Relaxed surfaces of ScSi (Cmcm)

Miller indices refer to the conventional cell with roughly a = 4.0 Å, b = 9.9 Å, c = 3.7 Å. A slab's termination, or an adsorbate's site, needn't be the most stable one. Unless it was free, the lattice is the bulk crystal's, which may come from another functional.

A (010) slab with Si8 beyond the crystal's formula (Sc8Si16), relaxed in r2SCAN:
24
Lattice="3.9924 0 0 0 7.3268 0 0 0 28.1409" pbc="T T F"
Si 0 0.602 7.54
Si 0 5.502 7.542
Si 1.996 1.284 8.613
Si 1.996 4.823 8.617
Sc 0 3.054 9.957
Sc 0 6.714 10.149
Si 1.996 1.2 10.937
Si 1.996 4.903 10.943
Si 1.996 3.051 12.417
Si 1.996 6.714 12.488
Sc 0 1.226 12.92
Sc 0 4.876 12.941
Sc 1.996 3.061 15.2
Sc 1.996 6.711 15.22
Si 0 1.223 15.653
Si 0 4.886 15.724
Si 0 3.035 17.198
Si 0 6.737 17.204
Sc 1.996 1.223 17.992
Sc 1.996 4.883 18.184
Si 0 3.115 19.524
Si 0 6.653 19.528
Si 1.996 0.009 20.601
Si 1.996 2.435 20.599
